Relaxed structures from a DFT study of the aqueous cleavage of the Sn-O bond of Sn(OH)3-OSi(OH)3 (a cluster model of a silicate of Sn) by H2O2 (keeping its O-O bond); 3 further explicit waters

They can include metastable forms and fragments. Learned potentials proposed many of the starting structures.

The reactants' complex (14 H, 12 O, 1 Si and 1 Sn atoms, singlet), relaxed in B3LYP-D4 in a continuum of water:
28
pbc="F F F"
O 0.162 1.768 2.4
Si 0.388 2.125 0.805
O -0.933 2.807 0.124
O 1.631 3.197 0.793
O 0.74 0.719 0.085
Sn -0.319 -0.51 -1.185
O -1.821 0.841 -1.463
O 0.722 -2.192 -0.738
O 0.728 -0.18 -2.881
O 2.765 -0.711 1.144
O 2.02 -1.892 1.516
O -1.725 -1.948 -2.266
O -0.258 -0.954 2.759
O -1.534 -1.147 0.525
H 0.048 2.479 3.047
H -1.409 2.197 -0.503
H 1.823 3.668 -0.032
H -1.895 1.097 -2.396
H 1.338 -2.409 -1.456
H 0.392 0.599 -3.353
H 2.053 -0.114 0.779
H 1.553 -2.128 0.652
H -1.28 -2.723 -2.653
H -2.238 -1.544 -2.989
H -0.112 0.018 2.799
H 0.606 -1.317 2.449
H -2.375 -0.667 0.599
H -1.068 -1.079 1.438

The products' complex (14 H, 12 O, 1 Si and 1 Sn atoms, singlet), relaxed in B3LYP-D4 in a continuum of water:
28
pbc="F F F"
O -1.954 -0.154 2.101
Si -0.874 -1.335 2.428
O -0.696 -2.334 1.147
O -1.505 -2.182 3.682
O 0.559 -0.735 2.943
Sn -0.619 0.65 -1.568
O 0.073 1.999 -0.254
O -0.139 -1.264 -1.243
O -1.412 1.188 -3.308
O -3.2 -0.587 -1.054
O -2.384 0.461 -0.474
O 3.148 -0.096 -1.094
O 1.295 0.851 -2.599
O 1.997 0.8 1.214
H -2.147 0.06 1.15
H -0.471 -1.945 0.259
H -0.913 -2.75 4.197
H -0.634 2.314 0.334
H 0.755 -1.491 -1.547
H -2.376 1.287 -3.227
H -3.912 -0.078 -1.482
H 2.523 1.451 1.704
H 2.851 0.205 -0.197
H 1.301 1.323 0.732
H 1.505 1.752 -2.901
H 2.092 0.52 -2.045
H 4.035 0.276 -1.217
H 1.101 -0.19 2.317

An intermediate (14 H, 12 O, 1 Si and 1 Sn atoms, singlet), relaxed in B3LYP-D4 in a continuum of water:
28
pbc="F F F"
O 2.777 1.313 0.465
Si 1.804 1.104 -0.838
O 2.744 1.008 -2.182
O 0.834 2.416 -1.099
O 0.823 -0.156 -0.647
Sn 0.238 -1.306 0.912
O -1.312 -1.93 -0.516
O -0.735 -2.413 2.293
O 1.545 -2.758 0.431
O -1.37 0.322 1.356
O -0.97 1.224 2.409
O -1.804 1.863 -0.616
O 1.293 -0.089 2.212
O -2.066 -0.243 -2.42
H -0.019 0.937 2.534
H 3.477 0.373 -2.18
H 1.23 3.29 -1.231
H -1.595 -1.294 -1.24
H -1.4 -1.882 2.759
H 1.426 -3.533 1.002
H -1.549 0.957 0.551
H 2.409 0.875 1.275
H -1.991 1.214 -1.332
H -0.9 2.198 -0.825
H -2.119 -2.286 -0.108
H 1.571 -0.551 3.019
H -2.915 -0.46 -2.836
H -1.427 -0.194 -3.15

An intermediate (14 H, 12 O, 1 Si and 1 Sn atoms, singlet), relaxed in B3LYP-D4 in a continuum of water:
28
pbc="F F F"
O -1.451 -0.171 2.619
Si -0.453 -1.272 1.916
O -1.212 -2.57 1.322
O 0.692 -1.798 2.947
O 0.214 -0.418 0.662
Sn -0.777 -0.115 -1.422
O -0.312 1.984 -0.969
O -1.309 -2.088 -1.265
O -1.552 0.363 -3.225
O -2.405 1.41 0.565
O -2.478 0.231 -0.27
O 2.692 -0.151 -0.019
O 1.106 -0.413 -2.116
O 2.048 2.515 0.04
H -2.114 -0.461 3.265
H -1.323 -2.535 0.322
H 1.064 -1.189 3.603
H 0.605 2.185 -0.588
H -0.73 -2.653 -1.801
H -2.495 0.579 -3.147
H -2.121 1.02 1.427
H 2.586 3.059 -0.556
H 1.22 -0.362 0.576
H -0.971 2.21 -0.271
H 1.271 0.128 -2.905
H 2.328 -0.319 -0.932
H 3.383 -0.809 0.151
H 2.495 1.639 0.072
